Relaxed surfaces of Ga7BN8 (Cm)

Miller indices refer to the conventional cell with roughly a = 10.2 Å, b = 6.3 Å, c = 7.5 Å, beta = 133.2°. A slab's termination, or an adsorbate's site, needn't be the most stable one. Unless it was free, the lattice is the bulk crystal's, which may come from another functional.

A (001) slab (2 B, 14 Ga and 16 N atoms), relaxed in r2SCAN with the first 16 atoms held:
32
Lattice="5.9411 0 0 -2.6899 5.2972 0 0 0 23.1384" pbc="T T F"
Ga 0.703 1.388 9.907
Ga 2.332 4.042 9.907
N 2.297 0.213 9.978
N 4.102 3.153 9.978
N 5.284 0.403 10.777
Ga 3.673 1.392 10.782
N 0.778 3.169 10.755
B -0.617 4.025 10.773
N -1.068 4.302 12.356
Ga 5.904 0.023 12.527
N 3.083 1.754 12.547
Ga 1.44 2.762 12.54
Ga 2.88 0.095 13.463
N 0.177 1.679 13.471
Ga 4.471 2.686 13.463
N 1.834 4.379 13.471
N -1.133 4.342 7.058
N 3.197 1.684 7.237
Ga -2.657 5.277 7.323
Ga 1.669 2.622 7.355
Ga 2.834 0.027 8.022
N 0.181 1.712 8.026
Ga 4.51 2.758 8.022
N 1.807 4.361 8.026
N 2.409 0.554 15.388
Ga 0.639 1.468 15.402
N 3.848 2.898 15.388
Ga 2.232 4.063 15.402
B 3.773 1.33 15.713
N 4.955 0.605 15.932
Ga -0.577 4.001 16.013
N 0.93 3.075 16.304

A (010) slab (4 B, 28 Ga and 32 N atoms), relaxed in r2SCAN:
64
Lattice="7.3769 0 0 -0.457 7.3938 0 0 0 26.438" pbc="T T F"
N -0.289 6.309 6.888
Ga 5.274 5.723 7.15
Ga 1.513 5.839 7.205
N 3.375 6.368 7.384
N 5.253 4.228 8.298
N 1.703 4.346 8.447
N 1.171 1.344 8.492
Ga 6.807 7.393 8.464
Ga 3.504 3.705 8.626
B 3.7 7.03 8.659
N 5.395 0.372 8.752
Ga 0.427 2.98 8.785
N 2.785 6.877 9.945
Ga 2.238 1.184 10.052
Ga 5.397 1.71 10.124
N 3.635 2.503 10.08
Ga 5.887 4.751 10.089
Ga 1.458 5.42 10.107
N -0.253 6.237 10.074
N 6.83 3.069 10.442
N 4.664 4.956 11.568
Ga 3.845 6.681 11.633
Ga 6.891 7.358 11.634
N 5.587 0.656 11.699
N 1.183 1.51 11.729
B 0.385 2.952 11.729
Ga 3.345 3.539 11.673
N 1.521 4.2 11.652
N 6.798 3.109 13.091
Ga 5.797 4.826 13.146
Ga 5.4 1.717 13.237
Ga 1.483 5.414 13.201
N -0.247 6.232 13.176
Ga 2.337 1.129 13.292
N 3.67 2.535 13.262
N 2.881 6.806 13.347
N 1.67 4.353 14.739
N 4.643 5.206 14.709
B 3.845 6.649 14.709
N 5.438 0.503 14.786
Ga 0.385 2.984 14.805
Ga 3.431 3.661 14.804
Ga 6.805 7.236 14.765
N 1.204 1.259 14.87
N 2.913 6.766 15.996
Ga 2.427 1.054 16.349
Ga 5.375 1.723 16.331
Ga 1.48 5.406 16.314
N 3.664 2.54 16.364
Ga 5.698 4.88 16.386
N -0.282 6.2 16.358
N 6.702 3.18 16.493
N 1.478 4.069 17.686
Ga 3.887 6.677 17.653
Ga 0.044 0.008 17.812
B 0.24 3.333 17.779
N 4.631 5.041 17.946
N 5.62 0.649 17.991
Ga 3.347 3.696 17.974
N 1.793 0.531 18.14
N -0.085 2.671 19.054
Ga 5.43 2.142 19.233
Ga 1.814 2.026 19.288
N 3.628 2.612 19.55
